Relaxed structures from a DFT study of W on C's site in SiC (P63mc)

They can include metastable forms and reference structures, such as a clean host or a free molecule. Learned potentials proposed many of the starting structures, and made any amorphous part.

A periodic cell (C47Si48W, charge +2, net moment 2 μB), relaxed in HSE06:
96
Lattice="0 0 10.0772 9.2335 5.3309 0 0 10.6619 0" pbc="T T T"
Si 0.004 5.339 0.005
Si 1.552 7.989 0.018
Si 4.605 8.004 0.003
Si 3.086 10.661 0.004
Si 6.155 10.677 0.018
Si 7.695 13.313 0.003
C 1.726 2.773 1.755
C 0.015 0.024 1.932
C 0.005 5.337 1.893
C 6.133 5.318 1.867
C 3.096 5.355 1.878
C 1.55 8 1.903
C 4.606 8.019 1.889
C 7.723 7.998 1.932
C 3.085 10.663 1.893
C 6.164 10.67 1.904
C 4.646 13.331 1.878
C 7.709 13.307 1.888
Si 0.241 1.916 2.109
Si 4.603 4.435 2.512
Si 1.562 4.492 2.504
Si 0.017 7.11 2.529
Si 3.084 7.113 2.529
Si 6.098 7.099 2.466
Si 1.57 9.762 2.546
Si 4.627 9.788 2.529
Si 7.7 9.806 2.545
Si 3.132 12.434 2.503
Si 6.163 12.442 2.529
Si 7.658 15.059 2.467
W 8.24 6.536 3.862
C 3.026 1.759 4.39
C 1.499 4.406 4.39
C 4.593 4.429 4.405
C 7.685 4.461 4.415
C 0.011 7.121 4.422
C 3.107 7.072 4.421
C 6.166 7.09 4.415
C 1.622 9.681 4.436
C 4.634 9.778 4.422
C 7.656 9.891 4.436
C 6.139 12.482 4.421
Si 1.398 2.584 4.948
Si 4.576 2.664 5.033
Si 3.057 5.297 5.033
Si 0.005 5.354 5.049
Si 3.101 10.655 5.049
Si 6.09 5.293 5.091
Si 1.58 7.935 5.062
Si 4.618 8.005 5.058
Si 6.123 10.728 5.063
Si 7.703 13.324 5.058
Si 7.56 8.256 5.239
Si 0.157 10.416 5.237
C 1.486 2.635 6.878
C 3.067 5.326 6.91
C 6.149 5.327 6.946
C 1.54 7.981 6.947
C 4.615 7.997 6.94
C 3.078 10.66 6.934
C 6.142 10.67 6.947
C 9.232 10.662 6.934
C 4.607 13.32 6.91
C 7.694 13.325 6.94
C 7.658 8.031 7.041
C 0.012 10.612 7.04
Si 3.068 3.548 7.497
Si 0.003 3.567 7.577
Si 1.54 6.209 7.57
Si 4.6 6.219 7.562
Si 7.688 6.215 7.569
Si 0.004 8.836 7.621
Si 3.071 8.883 7.568
Si 6.115 8.913 7.622
Si 1.552 11.545 7.577
Si 7.69 11.545 7.568
Si 4.609 11.556 7.57
Si 6.147 14.201 7.562
C 3.119 3.578 9.381
C 1.55 0.899 9.465
C 0.014 3.558 9.465
C 1.543 6.218 9.461
C 4.618 6.232 9.45
C 7.693 6.218 9.467
C 0.008 8.871 9.501
C 3.075 8.89 9.458
C 6.147 8.898 9.501
C 7.698 11.546 9.458
C 4.618 11.554 9.461
C 6.168 14.21 9.45
Si 1.61 2.707 9.973
Si 3.085 5.338 10.061
Si 6.142 5.323 10.056
Si 7.694 7.998 10.062
Si 0.002 10.661 10.062
Si 4.627 13.33 10.061

A periodic cell (C47Si48W, charge +4), relaxed in DD-RSH-CAM:
96
Lattice="0 0 10.0772 9.2335 5.3309 0 0 10.6619 0" pbc="T T T"
Si 6.157 5.311 0.003
Si 4.615 7.981 0.009
Si 3.08 10.642 0.002
Si 4.623 13.312 0.009
C 0.001 10.466 1.804
C 1.519 2.656 1.918
C 0 5.298 1.928
C 6.172 5.314 1.896
C 3.158 5.354 1.865
C 1.55 7.949 1.892
C 4.635 7.985 1.899
C 7.719 7.988 1.919
C 3.065 10.643 1.895
C 6.077 10.685 1.863
C 4.604 13.318 1.899
C 7.686 13.279 1.892
Si 0 1.501 2.232
Si 1.661 4.517 2.371
Si 7.57 9.849 2.375
Si 4.647 4.419 2.529
Si 0.001 7.108 2.536
Si 3.099 7.111 2.529
Si 6.141 7.073 2.546
Si 1.567 9.709 2.506
Si 4.587 9.75 2.529
Si 3.095 12.404 2.545
Si 6.135 12.442 2.529
Si 7.667 15.039 2.508
W 0 3.289 3.647
C 1.56 4.444 4.431
C 4.62 4.422 4.418
C 7.691 4.452 4.402
C 0 7.134 4.421
C 3.066 7.096 4.418
C 6.102 7.077 4.431
C 1.547 9.787 4.4
C 4.614 9.753 4.42
C 7.671 9.777 4.425
C 3.134 12.408 4.43
C 6.171 12.425 4.42
Si 3.124 5.334 5.07
Si 6.141 5.312 5.065
Si 0.002 5.443 5.129
Si 1.551 7.988 5.059
Si 4.586 7.987 5.066
Si 0.001 10.504 5.088
Si 3.096 10.643 5.064
Si 6.109 10.666 5.071
Si 4.651 13.319 5.066
Si 7.684 13.317 5.06
Si 1.729 2.651 5.177
Si 7.503 7.986 5.182
C 0.001 0.017 6.924
C 3.079 5.32 6.943
C 6.157 5.315 6.938
C 1.545 7.986 6.93
C 4.613 7.989 6.942
C 3.079 10.647 6.938
C 6.157 10.65 6.944
C 4.623 13.32 6.942
C 7.691 13.316 6.931
C 1.557 2.654 6.99
C 0.001 5.327 6.962
C 7.679 7.985 6.994
Si 0.002 8.847 7.548
Si 0.003 3.544 7.568
Si 3.108 3.553 7.594
Si 1.555 6.218 7.579
Si 4.627 6.216 7.568
Si 7.678 6.198 7.58
Si 3.08 8.874 7.577
Si 6.129 8.883 7.596
Si 1.56 11.529 7.58
Si 4.611 11.547 7.567
Si 7.683 11.548 7.579
Si 6.157 14.205 7.577
C 0.003 8.836 9.424
C 0.003 3.543 9.458
C 3.086 3.543 9.481
C 1.548 6.199 9.47
C 4.635 6.213 9.453
C 7.702 6.2 9.467
C 3.08 8.869 9.467
C 6.153 8.875 9.481
C 1.537 11.531 9.467
C 4.604 11.545 9.453
C 7.692 11.529 9.47
C 6.159 14.2 9.467
Si 1.537 2.656 10.044
Si 3.107 5.329 10.047
Si 7.7 7.987 10.044
Si 0.002 10.592 9.997
Si 6.129 10.66 10.047
Si 0.002 5.315 10.051
Si 1.548 7.976 10.073
Si 7.69 13.306 10.074

A periodic cell (C47Si48W, charge +3, net moment 1 μB), relaxed in DD-RSH-CAM:
96
Lattice="0 0 10.0772 9.2335 5.3309 0 0 10.6619 0" pbc="T T T"
Si 6.156 5.311 0.003
Si 4.613 7.98 0.012
Si 3.08 10.642 0.003
Si 4.625 13.311 0.013
C 0.001 10.45 1.782
C 1.54 2.643 1.926
C 0.001 5.278 1.932
C 3.15 5.348 1.864
C 6.168 5.31 1.895
C 1.546 7.944 1.889
C 4.626 7.982 1.901
C 7.696 7.974 1.925
C 3.069 10.64 1.894
C 6.086 10.679 1.864
C 4.612 13.314 1.902
C 7.69 13.275 1.89
Si 0.001 1.493 2.175
Si 1.663 4.508 2.439
Si 7.57 9.839 2.437
Si 4.642 4.418 2.53
Si 0 7.093 2.541
Si 3.094 7.104 2.529
Si 6.135 7.071 2.546
Si 1.566 9.707 2.504
Si 4.591 9.749 2.53
Si 3.1 12.402 2.547
Si 6.14 12.435 2.53
Si 7.668 15.038 2.506
W 9.231 8.506 3.662
C 4.617 4.426 4.421
C 1.552 4.471 4.418
C 7.695 4.465 4.399
C 0 7.136 4.425
C 3.057 7.099 4.419
C 6.087 7.083 4.436
C 1.542 9.799 4.397
C 4.616 9.757 4.423
C 7.682 9.803 4.416
C 3.148 12.414 4.435
C 6.18 12.428 4.422
Si 0.001 10.616 5.035
Si 3.108 5.331 5.07
Si 6.141 5.316 5.059
Si 0.002 5.421 5.113
Si 1.54 8.002 5.051
Si 4.576 7.989 5.065
Si 3.096 10.648 5.059
Si 6.127 10.663 5.071
Si 4.66 13.322 5.065
Si 7.694 13.331 5.052
Si 1.733 2.656 5.179
Si 7.499 7.989 5.183
C 0.001 0.031 6.906
C 3.082 5.324 6.946
C 6.157 5.318 6.937
C 1.544 7.99 6.925
C 4.611 7.992 6.944
C 3.078 10.649 6.936
C 6.154 10.654 6.947
C 4.626 13.323 6.944
C 7.692 13.32 6.926
C 1.566 2.662 6.997
C 0.001 5.325 6.958
C 7.67 7.993 7
Si 0.002 8.862 7.528
Si 0.003 3.548 7.569
Si 3.112 3.557 7.599
Si 1.55 6.218 7.576
Si 4.626 6.217 7.569
Si 7.68 6.203 7.576
Si 3.077 8.876 7.575
Si 6.126 8.888 7.601
Si 1.558 11.535 7.576
Si 4.612 11.548 7.568
Si 7.688 11.548 7.576
Si 6.161 14.207 7.575
C 0.003 8.832 9.407
C 0.003 3.537 9.464
C 3.089 3.543 9.485
C 1.545 6.196 9.47
C 4.634 6.212 9.454
C 7.701 6.198 9.464
C 3.078 8.868 9.466
C 6.15 8.875 9.485
C 1.538 11.529 9.464
C 4.605 11.543 9.454
C 7.694 11.526 9.47
C 6.161 14.199 9.466
Si 0.002 10.582 9.985
Si 1.542 2.654 10.058
Si 0.002 5.307 10.069
Si 3.104 5.328 10.057
Si 1.544 7.972 10.071
Si 7.695 7.985 10.058
Si 6.132 10.659 10.057
Si 7.693 13.303 10.071

A periodic cell (C47Si48W, charge +2), relaxed in DD-RSH-CAM:
96
Lattice="0 0 10.0772 9.2335 5.3309 0 0 10.6619 0" pbc="T T T"
Si 0.01 5.338 0.005
Si 6.175 5.342 0.003
Si 1.55 7.995 0.017
Si 3.088 10.667 0.005
Si 6.16 10.672 0.017
C 1.712 2.765 1.77
C 4.655 2.687 1.888
C 0.016 5.332 1.895
C 3.116 5.353 1.888
C 6.204 5.359 1.933
C 1.545 7.998 1.904
C 4.563 8.04 1.862
C 7.701 8.027 1.927
C 0.029 10.652 1.927
C 3.086 10.675 1.895
C 6.16 10.666 1.905
C 7.705 13.259 1.862
Si 0.222 1.905 2.128
Si 4.629 4.45 2.545
Si 1.571 4.489 2.504
Si 0.022 7.096 2.532
Si 3.068 7.115 2.531
Si 6.036 7.183 2.473
Si 4.616 9.8 2.532
Si 3.134 12.443 2.504
Si 6.157 12.427 2.531
Si 7.699 14.963 2.474
Si 1.573 9.763 2.553
Si 7.703 9.809 2.553
W 8.074 6.44 3.668
C 3.04 1.761 4.394
C 1.506 4.418 4.394
C 4.592 4.429 4.427
C 0.005 7.11 4.425
C 3.086 7.088 4.423
C 6.102 7.098 4.407
C 1.58 9.72 4.446
C 4.62 9.777 4.425
C 7.669 9.836 4.446
C 6.142 12.455 4.423
C 7.659 15.063 4.407
Si 1.493 2.639 4.986
Si 4.595 2.661 5.044
Si 3.064 5.315 5.044
Si 6.098 5.298 5.099
Si 1.555 7.96 5.064
Si 4.601 8.008 5.065
Si 3.087 10.652 5.054
Si 6.133 10.694 5.065
Si 9.229 10.674 5.054
Si 7.697 13.308 5.066
Si 7.615 8.135 5.187
Si 0.08 10.525 5.186
C 1.495 2.64 6.888
C 0.005 5.332 6.935
C 3.074 5.332 6.921
C 1.539 7.984 6.946
C 4.612 8 6.947
C 3.081 10.665 6.935
C 6.145 10.668 6.946
C 4.615 13.323 6.921
C 7.695 13.321 6.948
C 6.159 5.333 6.952
C 7.67 8.023 7.011
C 0.011 10.627 7.011
Si 3.082 3.556 7.512
Si 1.543 6.215 7.573
Si 4.612 6.222 7.571
Si 7.697 6.22 7.567
Si 0.007 8.849 7.603
Si 3.069 8.888 7.567
Si 6.128 8.908 7.603
Si 9.231 8.9 7.573
Si 1.552 11.54 7.573
Si 7.693 11.54 7.567
Si 4.615 11.555 7.573
Si 6.156 14.21 7.571
C 3.12 3.578 9.396
C 1.553 0.9 9.461
C 0.017 3.56 9.462
C 1.551 6.222 9.466
C 4.633 6.231 9.467
C 7.708 6.227 9.468
C 0.008 8.876 9.488
C 3.071 8.898 9.454
C 6.152 8.896 9.488
C 7.702 11.537 9.454
C 4.625 11.559 9.466
C 6.174 14.224 9.467
Si 1.605 2.703 9.981
Si 4.633 2.675 10.07
Si 3.094 5.34 10.07
Si 4.6 8.014 10.062
Si 7.697 8.005 10.066
Si 0.008 10.66 10.066
Si 7.702 13.304 10.062

A periodic cell (C47Si48W, charge +1, net moment 1 μB), relaxed in DD-RSH-CAM:
96
Lattice="0 0 10.0772 9.2335 5.3309 0 0 10.6619 0" pbc="T T T"
Si 0.002 5.336 0.007
Si 1.55 7.984 0.023
Si 4.601 8.004 0.01
Si 3.083 10.661 0.006
Si 6.151 10.678 0.023
Si 7.694 13.311 0.01
C 1.715 2.767 1.743
C 0.002 5.336 1.894
C 3.094 5.35 1.878
C 6.138 5.321 1.878
C 1.554 7.994 1.907
C 4.612 8.014 1.891
C 7.705 8.017 1.892
C 0.023 10.661 1.892
C 3.083 10.662 1.893
C 6.161 10.676 1.907
C 4.641 13.332 1.879
C 7.707 13.315 1.891
Si 0.208 1.897 2.055
Si 4.607 4.437 2.515
Si 1.557 4.481 2.506
Si 0.014 7.11 2.529
Si 3.09 7.109 2.532
Si 6.12 7.101 2.488
Si 1.562 9.763 2.544
Si 4.625 9.786 2.53
Si 7.696 9.799 2.545
Si 3.12 12.436 2.505
Si 6.162 12.449 2.532
Si 7.671 15.077 2.488
W 8.37 6.612 3.912
C 3.026 1.765 4.391
C 1.504 4.404 4.392
C 4.604 4.435 4.407
C 7.696 4.464 4.401
C 0.011 7.119 4.422
C 3.111 7.072 4.423
C 6.174 7.098 4.401
C 1.611 9.684 4.443
C 4.632 9.779 4.422
C 7.654 9.881 4.443
C 6.141 12.485 4.423
Si 1.343 2.553 4.921
Si 4.575 2.668 5.028
Si 0.007 5.347 5.043
Si 3.059 5.294 5.028
Si 3.095 10.659 5.043
Si 6.123 5.312 5.07
Si 1.581 7.937 5.057
Si 4.633 8.002 5.051
Si 6.125 10.728 5.057
Si 7.708 13.338 5.051
Si 7.556 8.235 5.275
Si 0.137 10.423 5.273
C 1.483 2.633 6.875
C 4.606 2.66 6.908
C 3.068 5.325 6.908
C 6.154 5.33 6.937
C 1.539 7.977 6.944
C 4.612 7.997 6.938
C 3.076 10.66 6.932
C 6.139 10.671 6.944
C 9.232 10.661 6.932
C 7.693 13.322 6.938
C 7.643 8.04 7.079
C 0.013 10.596 7.077
Si 3.062 3.544 7.49
Si 0.004 3.565 7.578
Si 1.541 6.206 7.567
Si 4.604 6.217 7.558
Si 7.69 6.216 7.573
Si 0.004 8.824 7.629
Si 3.069 8.881 7.565
Si 6.105 8.918 7.629
Si 1.55 11.548 7.578
Si 7.688 11.544 7.565
Si 4.607 11.558 7.567
Si 6.148 14.205 7.558
C 3.121 3.579 9.374
C 1.551 0.898 9.462
C 0.014 3.56 9.463
C 1.544 6.215 9.46
C 4.62 6.231 9.451
C 7.692 6.218 9.47
C 0.006 8.853 9.499
C 3.071 8.888 9.458
C 6.131 8.906 9.5
C 7.694 11.542 9.459
C 4.616 11.556 9.46
C 6.168 14.212 9.451
Si 1.612 2.708 9.971
Si 4.624 2.671 10.062
Si 3.087 5.335 10.062
Si 6.147 5.326 10.067
Si 7.683 8.007 10.055
Si 0.003 10.647 10.054

A periodic cell (C47Si48W), relaxed in DD-RSH-CAM:
96
Lattice="0 0 10.0772 9.2335 5.3309 0 0 10.6619 0" pbc="T T T"
Si 0.001 5.334 0.009
Si 1.55 7.983 0.025
Si 4.606 8.004 0.016
Si 3.081 10.662 0.009
Si 6.15 10.678 0.025
Si 7.696 13.314 0.016
C 1.718 2.769 1.73
C 0.003 5.338 1.895
C 3.094 5.349 1.878
C 6.136 5.319 1.867
C 1.56 7.989 1.908
C 4.623 8.012 1.897
C 7.706 8.029 1.884
C 0.033 10.655 1.883
C 3.085 10.661 1.895
C 6.16 10.683 1.908
C 4.641 13.332 1.878
C 7.71 13.325 1.897
Si 0.214 1.901 2.091
Si 4.61 4.438 2.514
Si 7.678 4.442 2.496
Si 1.556 4.475 2.507
Si 0.015 7.111 2.532
Si 3.096 7.108 2.533
Si 6.147 7.094 2.496
Si 1.56 9.761 2.547
Si 4.627 9.786 2.532
Si 7.695 9.798 2.547
Si 3.114 12.438 2.507
Si 6.164 12.455 2.534
W 8.4 6.629 3.939
C 3.019 1.763 4.392
C 1.498 4.4 4.392
C 4.6 4.433 4.405
C 7.684 4.456 4.411
C 0.009 7.116 4.424
C 3.109 7.068 4.423
C 6.161 7.092 4.411
C 1.617 9.666 4.443
C 4.628 9.778 4.424
C 7.641 9.895 4.443
C 6.135 12.485 4.423
Si 1.3 2.529 4.915
Si 4.567 2.666 5.024
Si 0.001 5.344 5.039
Si 3.054 5.288 5.024
Si 4.635 7.995 5.048
Si 3.09 10.656 5.039
Si 7.702 13.344 5.048
Si 6.126 5.313 5.065
Si 1.579 7.932 5.057
Si 6.12 10.729 5.058
Si 7.569 8.232 5.255
Si 0.14 10.435 5.254
C 1.482 2.633 6.882
C 4.605 2.66 6.907
C 3.068 5.323 6.907
C 6.154 5.33 6.935
C 1.541 7.971 6.946
C 4.61 7.997 6.938
C 3.076 10.659 6.931
C 6.135 10.676 6.946
C 9.23 10.662 6.931
C 7.692 13.32 6.938
C 7.639 8.053 7.074
C 0.022 10.586 7.073
Si 3.058 3.542 7.489
Si 1.541 6.203 7.566
Si 4.606 6.217 7.555
Si 7.699 6.222 7.552
Si 0.006 8.824 7.626
Si 3.069 8.88 7.566
Si 6.106 8.919 7.626
Si 9.232 8.894 7.576
Si 1.546 11.545 7.576
Si 7.687 11.544 7.566
Si 4.604 11.56 7.566
Si 6.149 14.207 7.555
C 3.122 3.579 9.373
C 4.62 6.233 9.448
C 6.169 14.211 9.448
C 1.553 0.896 9.461
C 0.014 3.562 9.461
C 1.544 6.213 9.461
C 7.694 6.219 9.46
C 0.007 8.85 9.498
C 3.072 8.887 9.461
C 6.129 8.908 9.498
C 7.694 11.544 9.461
C 4.615 11.558 9.461
Si 1.61 2.707 9.971
Si 4.624 2.673 10.063
Si 3.089 5.334 10.063
Si 6.15 5.327 10.063
Si 7.684 8.006 10.059
Si 0.003 10.648 10.059

A periodic cell (C47Si48W, charge -1, net moment 1 μB), relaxed in DD-RSH-CAM:
96
Lattice="0 0 10.0772 9.2335 5.3309 0 0 10.6619 0" pbc="T T T"
Si 0.004 0.017 0.011
Si 0 5.334 0.012
Si 1.547 7.988 0.027
Si 4.608 8.002 0.018
Si 7.711 7.991 0.011
Si 3.08 10.66 0.012
Si 6.152 10.674 0.027
Si 7.696 13.317 0.018
C 1.73 2.775 1.757
Si 0.181 1.881 1.946
C 3.089 5.348 1.879
C 6.125 5.313 1.859
C 1.557 7.983 1.908
C 4.611 8.004 1.897
C 7.66 8.046 1.909
C 0.026 10.607 1.909
C 3.079 10.657 1.899
C 6.153 10.684 1.908
C 9.23 10.665 1.9
C 4.637 13.328 1.88
C 7.699 13.318 1.897
Si 4.604 4.435 2.509
Si 7.675 4.441 2.499
Si 1.554 4.465 2.512
Si 0.009 7.112 2.53
Si 3.091 7.105 2.527
Si 6.144 7.092 2.499
Si 4.625 9.779 2.53
Si 3.105 12.44 2.512
Si 6.16 12.452 2.527
Si 1.552 9.751 2.556
Si 7.681 9.796 2.557
W 8.417 6.638 3.874
C 3.027 1.763 4.397
C 1.502 4.406 4.397
C 4.605 4.435 4.405
C 7.691 4.462 4.409
C 0.013 7.12 4.424
C 3.114 7.07 4.423
C 6.171 7.094 4.409
C 4.634 9.78 4.425
C 6.14 12.488 4.423
C 1.623 9.667 4.45
C 7.645 9.901 4.45
Si 1.299 2.528 4.902
Si 4.57 2.668 5.023
Si 0.004 5.347 5.04
Si 3.058 5.291 5.023
Si 4.646 7.996 5.045
Si 3.094 10.657 5.04
Si 7.709 13.352 5.045
Si 6.138 5.32 5.06
Si 1.583 7.936 5.061
Si 6.125 10.731 5.061
Si 7.589 8.223 5.245
Si 0.143 10.458 5.243
C 1.485 2.634 6.88
C 4.606 2.661 6.907
C 3.069 5.323 6.908
C 6.155 5.33 6.932
C 1.543 7.972 6.949
C 4.613 7.998 6.937
C 3.079 10.659 6.931
C 6.136 10.678 6.95
C 9.232 10.665 6.931
C 7.694 13.323 6.937
C 7.645 8.051 7.068
C 0.023 10.592 7.067
Si 3.056 3.541 7.495
Si 0.002 3.564 7.579
Si 1.542 6.204 7.57
Si 4.608 6.217 7.555
Si 7.7 6.222 7.559
Si 0.008 8.832 7.629
Si 3.072 8.881 7.568
Si 6.113 8.917 7.63
Si 1.549 11.547 7.579
Si 7.689 11.547 7.568
Si 4.604 11.56 7.57
Si 6.149 14.208 7.555
C 3.117 3.576 9.377
C 4.616 6.232 9.446
C 6.166 14.209 9.446
C 0.017 3.574 9.459
C 1.543 6.215 9.463
C 7.683 6.213 9.457
C 0.007 8.86 9.501
C 3.074 8.887 9.462
C 6.137 8.903 9.501
C 7.694 11.546 9.462
C 1.565 11.555 9.459
C 4.615 11.556 9.463
Si 1.595 2.698 9.997
Si 4.62 2.672 10.065
Si 3.085 5.331 10.065
Si 6.145 5.324 10.061

A periodic cell (C47Si48W, charge -2), relaxed in DD-RSH-CAM:
96
Lattice="0 0 10.0772 9.2335 5.3309 0 0 10.6619 0" pbc="T T T"
Si 1.53 7.981 0.034
Si 4.604 7.984 0.026
Si 3.07 10.64 0.017
Si 6.145 10.648 0.034
Si 9.219 10.651 0.017
Si 7.685 13.31 0.026
Si 9.224 5.399 0.053
Si 7.757 7.94 0.053
Si 0.141 1.849 1.841
C 1.717 2.757 1.786
C 3.07 5.33 1.886
C 6.1 5.289 1.854
C 1.544 7.962 1.915
C 4.591 7.979 1.903
C 3.066 10.635 1.907
C 9.212 10.649 1.908
C 6.137 10.67 1.915
C 4.62 13.307 1.887
C 7.676 13.3 1.904
C 7.612 8.046 1.951
C 0.01 10.553 1.951
Si 1.537 4.441 2.518
Si 4.584 4.415 2.508
Si 7.658 4.429 2.509
Si 3.076 7.085 2.529
Si 6.133 7.069 2.509
Si 4.615 9.755 2.534
Si 3.084 12.423 2.518
Si 6.143 12.435 2.529
Si 9.224 12.432 2.534
Si 1.536 9.725 2.57
Si 7.659 9.781 2.571
W 8.413 6.626 3.851
C 1.492 4.399 4.404
C 4.593 4.419 4.408
C 7.678 4.446 4.418
C 0.003 7.107 4.43
C 3.103 7.056 4.43
C 6.159 7.077 4.417
C 4.627 9.763 4.43
C 3.024 12.406 4.403
C 6.129 12.472 4.43
C 1.618 9.649 4.463
C 7.635 9.89 4.464
Si 1.291 2.514 4.896
Si 4.56 2.652 5.03
Si 3.047 5.276 5.03
Si 3.087 10.639 5.044
Si 9.225 10.667 5.045
Si 6.129 5.306 5.062
Si 1.572 7.922 5.071
Si 4.64 7.98 5.052
Si 6.117 10.714 5.071
Si 7.7 13.34 5.052
Si 7.589 8.198 5.239
Si 0.13 10.456 5.237
C 1.474 2.618 6.88
C 3.055 5.307 6.915
C 6.139 5.312 6.932
C 4.604 7.981 6.945
C 3.071 10.641 6.932
C 9.221 10.652 6.933
C 4.593 13.306 6.915
C 7.683 13.31 6.946
C 1.531 7.958 6.96
C 6.126 10.659 6.96
C 7.638 8.033 7.065
C 0.011 10.581 7.063
Si 3.041 3.523 7.509
Si 1.528 6.189 7.58
Si 4.595 6.201 7.562
Si 7.684 6.204 7.564
Si 3.063 8.865 7.578
Si 6.11 8.895 7.647
Si 9.224 8.881 7.582
Si 1.539 11.529 7.582
Si 4.593 11.54 7.58
Si 7.679 11.532 7.578
Si 6.136 14.192 7.562
Si 9.229 14.157 7.646
C 3.094 3.554 9.391
C 7.649 6.184 9.445
C 0.01 3.576 9.451
C 1.529 6.205 9.471
C 4.597 6.212 9.451
C 3.066 8.868 9.47
C 6.142 8.876 9.517
C 1.571 11.534 9.451
C 4.607 11.535 9.471
C 7.682 11.535 9.47
C 6.148 14.188 9.451
C 9.227 14.195 9.517
Si 1.556 2.665 10.022
Si 3.067 5.311 10.072
Si 6.125 5.304 10.061
Si 4.603 13.313 10.072

A periodic cell (C47Si48W, charge +2, net moment 2 μB), relaxed in DD-RSH-CAM:
96
Lattice="0 0 10.0772 9.2335 5.3309 0 0 10.6619 0" pbc="T T T"
Si 0.004 5.339 0.005
Si 1.552 7.989 0.018
Si 4.605 8.004 0.003
Si 3.086 10.661 0.004
Si 6.155 10.677 0.018
Si 7.696 13.313 0.002
C 1.725 2.773 1.756
C 0.016 0.021 1.93
C 0.005 5.337 1.893
C 6.132 5.317 1.866
C 3.095 5.354 1.879
C 1.55 7.999 1.903
C 4.606 8.019 1.888
C 7.721 8 1.93
C 3.085 10.663 1.893
C 6.164 10.67 1.903
C 4.646 13.331 1.879
C 7.708 13.307 1.888
Si 0.238 1.915 2.109
Si 4.603 4.434 2.512
Si 1.561 4.492 2.504
Si 0.017 7.11 2.529
Si 3.084 7.112 2.529
Si 6.097 7.099 2.466
Si 1.57 9.762 2.545
Si 4.627 9.788 2.529
Si 7.7 9.806 2.545
Si 3.132 12.433 2.504
Si 6.162 12.442 2.529
Si 7.657 15.059 2.467
W 8.234 6.533 3.86
C 3.028 1.759 4.39
C 1.5 4.408 4.391
C 4.593 4.429 4.405
C 7.683 4.458 4.416
C 0.012 7.121 4.422
C 3.106 7.073 4.422
C 6.163 7.09 4.416
C 1.622 9.683 4.436
C 4.634 9.778 4.422
C 7.658 9.891 4.436
C 6.14 12.48 4.421
Si 1.404 2.588 4.952
Si 4.578 2.664 5.033
Si 3.058 5.299 5.034
Si 0.006 5.354 5.049
Si 3.101 10.655 5.049
Si 6.09 5.293 5.091
Si 1.579 7.936 5.062
Si 4.618 8.006 5.059
Si 6.124 10.727 5.062
Si 7.703 13.323 5.059
Si 7.559 8.254 5.238
Si 0.155 10.416 5.237
C 1.487 2.635 6.881
C -0.001 5.332 6.934
C 3.067 5.326 6.91
C 6.148 5.327 6.947
C 1.54 7.981 6.946
C 4.615 7.997 6.94
C 3.078 10.66 6.934
C 6.143 10.67 6.946
C 4.607 13.32 6.91
C 7.694 13.325 6.94
C 7.659 8.031 7.041
C 0.012 10.614 7.04
Si 3.07 3.549 7.499
Si 0.003 3.567 7.577
Si 1.541 6.209 7.57
Si 4.6 6.219 7.562
Si 7.688 6.215 7.569
Si 0.005 8.836 7.62
Si 3.072 8.883 7.568
Si 6.116 8.912 7.621
Si 1.552 11.546 7.577
Si 7.69 11.545 7.568
Si 4.609 11.556 7.57
Si 6.147 14.201 7.562
C 3.119 3.578 9.383
C 1.55 0.899 9.465
C 0.015 3.558 9.465
C 1.543 6.219 9.461
C 4.618 6.233 9.451
C 7.693 6.218 9.467
C 0.008 8.87 9.5
C 3.075 8.89 9.458
C 6.147 8.899 9.5
C 7.698 11.545 9.458
C 4.619 11.554 9.461
C 6.168 14.21 9.45
Si 1.61 2.707 9.974
Si 3.085 5.338 10.062
Si 6.142 5.323 10.055
Si 7.694 7.999 10.06
Si 0.001 10.66 10.06
Si 4.627 13.33 10.062

A periodic cell (C47Si48W, charge +3, atomic moments summing to 0.8 μB), relaxed in r2SCAN:
96
Lattice="0 0 10.0772 9.2335 5.3309 0 0 10.6619 0" pbc="T T T"
Si 0.019 5.342 0.003
Si 1.558 7.999 0.014
Si 3.098 10.671 0.003
Si 6.169 10.675 0.014
C 1.72 2.768 1.781
C 0.025 5.333 1.895
C 3.12 5.359 1.888
C 6.195 5.352 1.923
C 1.548 8.007 1.901
C 4.569 8.044 1.865
C 7.715 8.01 1.923
C 0.023 10.671 1.924
C 3.093 10.679 1.894
C 6.171 10.662 1.902
C 4.663 13.347 1.888
C 7.714 13.26 1.865
Si 0.245 1.917 2.175
Si 6.039 7.174 2.438
Si 7.694 14.968 2.437
Si 4.625 4.446 2.538
Si 1.581 4.497 2.504
Si 0.032 7.098 2.531
Si 3.071 7.12 2.53
Si 1.583 9.768 2.548
Si 4.625 9.804 2.531
Si 7.714 9.812 2.548
Si 3.147 12.445 2.505
Si 6.164 12.425 2.53
W 8.031 6.412 3.674
C 3.056 1.765 4.396
C 1.519 4.427 4.396
C 4.597 4.43 4.422
C 0.015 7.115 4.423
C 3.092 7.094 4.422
C 6.12 7.107 4.418
C 1.597 9.725 4.437
C 4.631 9.781 4.423
C 7.683 9.846 4.437
C 6.153 12.456 4.422
C 7.676 15.071 4.418
Si 1.568 2.681 5.026
Si 4.613 2.662 5.052
Si 3.075 5.327 5.051
Si 6.08 5.286 5.114
Si 0.008 5.351 5.06
Si 1.564 7.962 5.067
Si 4.597 8.02 5.07
Si 3.101 10.656 5.06
Si 6.14 10.698 5.067
Si 7.707 13.296 5.071
Si 7.607 8.171 5.186
Si 0.108 10.496 5.186
C 1.512 2.648 6.899
C 0.013 5.336 6.936
C 3.082 5.336 6.924
C 1.547 7.991 6.945
C 4.622 8.002 6.946
C 3.09 10.668 6.936
C 6.156 10.67 6.945
C 4.625 13.325 6.924
C 7.704 13.326 6.946
C 6.161 5.332 6.957
C 7.685 8.02 7.001
C 0.017 10.639 7.001
Si 3.1 3.565 7.526
Si 0.008 3.576 7.574
Si 1.55 6.22 7.575
Si 4.615 6.228 7.575
Si 7.702 6.222 7.57
Si 0.015 8.854 7.601
Si 3.078 8.891 7.569
Si 6.138 8.911 7.601
Si 1.564 11.544 7.574
Si 7.702 11.544 7.569
Si 4.625 11.557 7.575
Si 6.164 14.208 7.575
C 3.126 3.58 9.406
C 1.559 0.903 9.462
C 0.024 3.562 9.462
C 1.558 6.226 9.466
C 4.638 6.235 9.467
C 7.712 6.228 9.464
C 0.016 8.883 9.486
C 3.08 8.901 9.455
C 6.163 8.897 9.486
C 7.711 11.542 9.455
C 4.633 11.561 9.466
C 6.181 14.224 9.467
Si 1.609 2.704 9.986
Si 3.099 5.346 10.071
Si 6.176 5.341 10.065
Si 4.609 8.018 10.058
Si 7.707 8.004 10.056
Si 0.013 10.667 10.057
Si 4.641 13.336 10.071
Si 7.71 13.307 10.058
